Relaxed structures: I4/mmm VNi3(001) on P213 RuSi(100)

2 cells of VNi3(001) on 1 of RuSi(100), with [1-10] along [010]; the film is strained by −4.6% and −4.6% in the plane and +4.2% along its normal. The learned potential PET-MAD placed the film on the substrate, for up to three pairs of terminations. DFT then relaxed up to 6 Å on each side of the interface, with the rest of the substrate held and the rest of the film rigid, and the same atoms of each slab alone.

The slab of P213 RuSi(100) alone (20 Ru and 20 Si atoms), relaxed in r2SCAN+rVV10:
40
Lattice="4.7012 0 0 0 4.7012 0 0 0 35.84" pbc="T T F"
Ru 0.489 2.013 7.033
Si 2.884 2.802 7.064
Si 0.423 4.338 7.76
Ru 2.851 0.481 7.915
Ru 1.84 2.915 9.248
Si 4.277 1.938 9.254
Si 1.954 0.434 10.128
Ru 4.151 4.15 10.267
Ru 0.548 1.787 11.486
Si 2.766 2.766 11.639
Si 0.413 4.288 12.459
Ru 2.915 0.565 12.611
Ru 1.786 2.915 13.832
Si 4.288 1.938 13.984
Si 1.938 0.413 14.809
Ru 4.136 4.136 14.961
Ru 0.565 1.786 16.183
Si 2.763 2.763 16.334
Si 0.413 4.288 17.16
Ru 2.915 0.565 17.312
Ru 1.786 2.915 18.533
Si 4.288 1.938 18.685
Si 1.938 0.413 19.511
Ru 4.136 4.136 19.663
Ru 0.565 1.786 20.884
Si 2.763 2.763 21.036
Si 0.413 4.288 21.861
Ru 2.915 0.565 22.013
Ru 1.786 2.915 23.234
Si 4.288 1.938 23.386
Si 1.931 0.411 24.217
Ru 4.146 4.134 24.357
Ru 0.55 1.793 25.571
Si 2.741 2.793 25.726
Ru 2.878 0.577 26.617
Si 0.426 4.312 26.61
Ru 1.811 2.829 27.923
Si 4.245 1.993 28.134
Si 1.889 0.402 28.809
Ru 4.253 4.357 28.854

The strained slab of I4/mmm VNi3(001) alone (24 Ni and 8 V atoms), relaxed in r2SCAN+rVV10:
32
Lattice="4.7012 0 0 0 4.7012 0 0 0 25.92" pbc="T T F"
V 3.04 0.112 6.461
V 0.69 2.462 6.461
Ni 0.69 0.112 6.587
Ni 3.04 2.462 6.587
Ni 1.865 1.287 8.361
Ni 4.215 1.287 8.361
Ni 1.865 3.638 8.361
Ni 4.215 3.638 8.361
V 0.689 0.112 10.239
Ni 3.04 0.112 10.224
Ni 0.69 2.462 10.224
V 3.04 2.462 10.239
Ni 1.865 1.287 12.091
Ni 4.215 1.287 12.091
Ni 1.865 3.637 12.091
Ni 4.215 3.637 12.091
Ni 0.689 0.112 13.942
V 3.04 0.112 13.942
V 0.689 2.462 13.942
Ni 3.04 2.462 13.942
Ni 1.865 1.287 15.774
Ni 4.215 1.288 15.775
Ni 1.864 3.638 15.775
Ni 4.215 3.638 15.774
V 0.69 0.113 17.632
Ni 3.04 0.113 17.63
Ni 0.689 2.464 17.63
V 3.041 2.464 17.632
Ni 1.866 1.288 19.388
Ni 4.217 1.287 19.388
Ni 1.867 3.638 19.388
Ni 4.217 3.638 19.388

The interface (24 Ni, 20 Ru, 20 Si and 8 V atoms), relaxed in r2SCAN+rVV10:
72
Lattice="4.7012 0 0 0 4.7012 0 0 0 50.4" pbc="T T F"
Ru 0.489 2.013 6.98
Si 2.884 2.802 7.012
Si 0.423 4.338 7.708
Ru 2.851 0.481 7.863
Si 4.277 1.938 9.202
Ru 1.84 2.915 9.195
Si 1.954 0.434 10.076
Ru 4.151 4.15 10.214
Ru 0.548 1.787 11.434
Si 2.766 2.766 11.587
Si 0.413 4.288 12.406
Ru 2.915 0.565 12.558
Ru 1.786 2.915 13.779
Si 4.288 1.938 13.931
Si 1.938 0.413 14.757
Ru 4.136 4.136 14.909
Ru 0.565 1.786 16.13
Si 2.763 2.763 16.282
Si 0.413 4.288 17.108
Ru 2.915 0.565 17.26
Ru 1.786 2.915 18.481
Si 4.288 1.938 18.633
Si 1.938 0.413 19.458
Ru 4.136 4.136 19.61
Ru 0.565 1.786 20.831
Si 2.763 2.763 20.983
Si 0.413 4.288 21.809
Ru 2.915 0.565 21.961
Ru 1.786 2.915 23.182
Si 4.288 1.938 23.334
Si 1.928 0.416 24.159
Ru 4.138 4.129 24.29
Ru 0.554 1.788 25.515
Si 2.744 2.797 25.697
Si 0.445 4.267 26.475
Ru 2.882 0.582 26.554
Ru 1.769 2.816 27.936
Si 4.185 1.95 28.278
Si 1.853 0.369 28.726
Ru 4.211 4.32 28.752
Ni 0.665 1.208 30.472
Ni 3.028 1.068 30.559
Ni 0.785 3.498 30.636
Ni 3.096 3.373 30.661
Ni 1.879 2.223 32.387
V 1.905 4.611 32.441
Ni 4.259 4.681 32.357
V 4.242 2.315 32.469
Ni 0.719 1.102 34.286
Ni 3.069 1.105 34.283
Ni 0.723 3.455 34.276
Ni 3.071 3.457 34.273
V 1.895 2.279 36.144
Ni 4.245 2.279 36.144
Ni 1.895 4.629 36.144
V 4.245 4.629 36.144
Ni 0.719 1.103 37.995
Ni 3.07 1.103 37.995
Ni 0.719 3.454 37.995
Ni 3.07 3.454 37.995
Ni 1.896 2.28 39.834
V 4.245 2.279 39.828
V 1.894 4.63 39.828
Ni 4.247 4.631 39.834
Ni 0.721 1.104 41.684
Ni 3.071 1.104 41.685
Ni 0.72 3.455 41.685
Ni 3.071 3.454 41.684
Ni 4.247 2.281 43.467
Ni 1.896 4.631 43.467
V 1.897 2.281 43.554
V 4.248 4.632 43.554

The strained slab of I4/mmm VNi3(001) alone (24 Ni and 8 V atoms), relaxed in r2SCAN+rVV10:
32
Lattice="4.7012 0 0 0 4.7012 0 0 0 25.92" pbc="T T F"
Ni 0.727 1.043 6.485
Ni 3.078 1.119 6.486
Ni 0.651 3.393 6.485
Ni 3.002 3.47 6.485
Ni 1.865 2.256 8.229
Ni 4.216 4.607 8.229
V 4.215 2.256 8.276
V 1.865 4.607 8.275
Ni 0.689 1.081 10.124
Ni 3.04 1.08 10.123
Ni 0.69 3.432 10.124
Ni 3.04 3.431 10.124
V 1.865 2.256 11.979
Ni 4.215 2.256 11.979
Ni 1.865 4.606 11.979
V 4.215 4.606 11.979
Ni 0.689 1.081 13.83
Ni 3.04 1.081 13.83
Ni 0.689 3.431 13.83
Ni 3.04 3.431 13.83
Ni 1.866 2.257 15.67
V 4.215 2.256 15.663
V 1.864 4.607 15.663
Ni 4.217 4.608 15.67
Ni 0.691 1.081 17.52
Ni 3.041 1.081 17.521
Ni 0.69 3.432 17.521
Ni 3.042 3.432 17.52
Ni 4.217 2.258 19.302
Ni 1.866 4.608 19.302
V 1.867 2.258 19.389
V 4.218 4.609 19.389
